Relaxed structures: F-43m GaP(110) on Pna21 CdP2(100)

4 cells of GaP(110) on 3 of CdP2(100), with [001] along [010]; the film is strained by +0.9% and −0.6% in the plane and +0.2% along its normal. The learned potential PET-MAD placed the film on the substrate, for up to three pairs of terminations. DFT then relaxed up to 6 Å on each side of the interface, with the rest of the substrate held and the rest of the film rigid, and the same atoms of each slab alone.

The interface (24 Cd, 40 Ga and 88 P atoms), relaxed in r2SCAN+rVV10:
152
Lattice="0 5.4024 0 -15.5102 0 0 0 0 50.4" pbc="T T F"
P -10.988 2.498 6.629
P -5.818 2.498 6.629
P -0.648 2.498 6.629
Cd -12.715 0.645 6.914
Cd -7.545 0.645 6.914
Cd -2.375 0.645 6.914
P -12.099 3.843 7.921
P -6.929 3.843 7.921
P -1.759 3.843 7.921
P -14.8 1.497 8.073
P -9.63 1.497 8.073
P -4.46 1.497 8.073
P -13.722 3.017 9.18
P -8.552 3.017 9.18
P -3.382 3.017 9.18
Cd -15.496 4.845 9.52
Cd -10.326 4.845 9.52
Cd -5.156 4.845 9.52
Cd -12.922 2.16 11.413
Cd -7.752 2.16 11.413
Cd -2.582 2.16 11.413
P -11.135 0.318 11.748
P -5.965 0.318 11.748
P -0.795 0.318 11.748
P -12.153 4.176 12.872
P -6.983 4.176 12.872
P -1.813 4.176 12.872
P -14.738 1.226 12.996
P -9.568 1.226 12.996
P -4.398 1.226 12.996
P -13.72 5.085 14.12
P -8.55 5.085 14.12
P -3.38 5.085 14.12
Cd -15.507 3.242 14.455
Cd -10.337 3.242 14.455
Cd -5.167 3.242 14.455
Cd -12.922 0.541 16.373
Cd -7.752 0.541 16.373
Cd -2.582 0.541 16.373
P -11.135 2.384 16.708
P -5.965 2.384 16.708
P -0.795 2.384 16.708
P -12.153 3.927 17.831
P -6.983 3.927 17.831
P -1.813 3.927 17.831
P -14.738 1.475 17.956
P -9.568 1.475 17.956
P -4.398 1.475 17.956
P -13.72 3.019 19.079
P -8.55 3.019 19.079
P -3.38 3.019 19.079
Cd -15.507 4.861 19.414
Cd -10.337 4.861 19.414
Cd -5.167 4.861 19.414
Cd -12.934 2.166 21.31
Cd -7.74 2.153 21.267
Cd -2.499 2.208 21.41
P -11.137 0.345 21.592
P -5.988 0.341 21.591
P -0.744 0.277 21.816
P -12.142 4.211 22.732
P -7.079 4.234 22.676
P -4.395 1.169 22.843
P -9.56 1.26 22.794
P -14.648 1.271 22.971
P -1.791 4.209 23.057
P -8.602 5.122 23.977
P -3.655 4.991 24.116
P -13.489 5.191 24.141
Cd -5.408 3.117 24.196
Cd -10.34 3.262 24.222
Cd -15.351 3.31 24.466
Ga -12.367 0.721 26.208
Ga -8.238 0.694 26.175
P -6.2 1.895 26.236
P -2.365 2.189 26.182
Ga -4.128 0.675 26.32
P -10.304 1.906 26.291
P -14.2 2.14 26.441
Ga -0.588 0.939 26.842
Ga -6.292 3.277 28.136
P -8.253 4.634 28.076
P -12.156 4.712 28.141
Ga -10.233 3.309 28.167
Ga -2.456 3.294 28.243
P -4.356 4.65 28.185
Ga -14.059 3.395 28.362
P -0.533 4.643 28.354
Ga -12.106 0.63 30.116
Ga -8.251 0.588 30.066
Ga -4.4 0.608 30.121
P -10.18 1.984 30.124
P -6.326 1.973 30.114
Ga -0.517 0.673 30.211
P -14.059 1.96 30.192
P -2.466 1.961 30.167
Ga -14.074 3.327 32.063
Ga -10.197 3.327 32.063
Ga -6.319 3.327 32.063
Ga -2.442 3.327 32.063
P -12.135 4.672 32.063
P -8.258 4.672 32.063
P -4.38 4.672 32.063
P -0.503 4.672 32.063
Ga -12.135 0.625 33.988
Ga -8.258 0.625 33.988
Ga -4.38 0.625 33.988
Ga -0.503 0.625 33.988
P -14.074 1.971 33.988
P -10.197 1.971 33.988
P -6.319 1.971 33.988
P -2.441 1.971 33.988
Ga -14.074 3.327 35.913
Ga -10.197 3.327 35.913
Ga -6.319 3.327 35.913
Ga -2.442 3.327 35.913
P -12.135 4.672 35.913
P -8.258 4.672 35.913
P -4.38 4.672 35.913
P -0.503 4.672 35.913
Ga -12.135 0.625 37.837
Ga -8.258 0.625 37.837
Ga -4.38 0.625 37.837
Ga -0.503 0.625 37.837
P -14.074 1.971 37.837
P -10.197 1.971 37.837
P -6.319 1.971 37.837
P -2.441 1.971 37.837
Ga -14.073 3.341 39.738
Ga -10.196 3.341 39.738
Ga -6.318 3.341 39.738
Ga -2.441 3.341 39.738
P -12.136 4.694 39.774
P -8.258 4.694 39.774
P -4.381 4.694 39.774
P -0.503 4.694 39.774
P -14.076 1.969 41.668
P -10.199 1.969 41.668
P -6.321 1.969 41.668
P -2.443 1.969 41.668
Ga -12.136 0.625 41.752
Ga -8.258 0.625 41.752
Ga -4.381 0.625 41.752
Ga -0.503 0.625 41.752
Ga -14.08 3.705 43.209
Ga -10.203 3.705 43.209
Ga -6.325 3.705 43.209
Ga -2.447 3.705 43.209
P -12.142 4.831 43.804
P -8.264 4.831 43.804
P -4.386 4.831 43.804
P -0.509 4.831 43.804

The strained slab of F-43m GaP(110) alone (40 Ga and 40 P atoms), relaxed in r2SCAN+rVV10:
80
Lattice="0 5.4024 0 -15.5102 0 0 0 0 30.72" pbc="T T F"
P -14.069 2.137 6.507
P -10.191 2.136 6.506
P -6.313 2.136 6.507
P -2.436 2.136 6.506
Ga -12.131 1.012 7.101
Ga -8.253 1.011 7.101
Ga -4.376 1.011 7.101
Ga -0.498 1.012 7.101
Ga -14.063 3.333 8.559
Ga -10.186 3.333 8.559
Ga -6.309 3.332 8.559
Ga -2.43 3.333 8.559
P -12.126 4.677 8.643
P -8.248 4.677 8.643
P -4.371 4.677 8.643
P -0.493 4.677 8.643
P -14.067 1.996 10.535
P -10.19 1.996 10.536
P -6.312 1.996 10.536
P -2.434 1.997 10.535
Ga -12.128 0.644 10.575
Ga -8.251 0.645 10.575
Ga -4.373 0.645 10.574
Ga -0.495 0.645 10.575
Ga -14.07 3.328 12.474
Ga -10.192 3.328 12.474
Ga -6.315 3.328 12.474
Ga -2.437 3.328 12.474
P -12.131 4.674 12.474
P -8.253 4.674 12.474
P -4.376 4.674 12.474
P -0.498 4.674 12.474
Ga -12.131 0.627 14.398
Ga -8.253 0.627 14.398
Ga -4.376 0.627 14.398
Ga -0.498 0.627 14.398
P -14.07 1.973 14.398
P -10.192 1.973 14.398
P -6.315 1.973 14.398
P -2.437 1.973 14.398
Ga -14.07 3.328 16.323
Ga -10.192 3.328 16.323
Ga -6.315 3.328 16.323
Ga -2.437 3.328 16.323
P -12.131 4.674 16.323
P -8.253 4.674 16.323
P -4.376 4.674 16.323
P -0.498 4.674 16.323
Ga -12.131 0.627 18.248
Ga -8.253 0.627 18.248
Ga -4.376 0.627 18.248
Ga -0.498 0.627 18.248
P -14.07 1.973 18.248
P -10.192 1.973 18.248
P -6.315 1.973 18.248
P -2.437 1.973 18.248
Ga -14.069 3.342 20.148
Ga -10.191 3.342 20.148
Ga -6.314 3.342 20.148
Ga -2.436 3.342 20.148
P -12.132 4.696 20.185
P -8.254 4.696 20.185
P -4.376 4.696 20.185
P -0.499 4.696 20.185
P -14.072 1.971 22.078
P -10.194 1.971 22.078
P -6.317 1.971 22.078
P -2.439 1.971 22.078
Ga -12.131 0.627 22.162
Ga -8.254 0.627 22.162
Ga -4.376 0.627 22.162
Ga -0.499 0.627 22.162
Ga -14.076 3.707 23.619
Ga -10.198 3.707 23.619
Ga -6.321 3.707 23.619
Ga -2.443 3.707 23.619
P -12.137 4.833 24.214
P -8.26 4.833 24.214
P -4.382 4.833 24.214
P -0.505 4.833 24.214
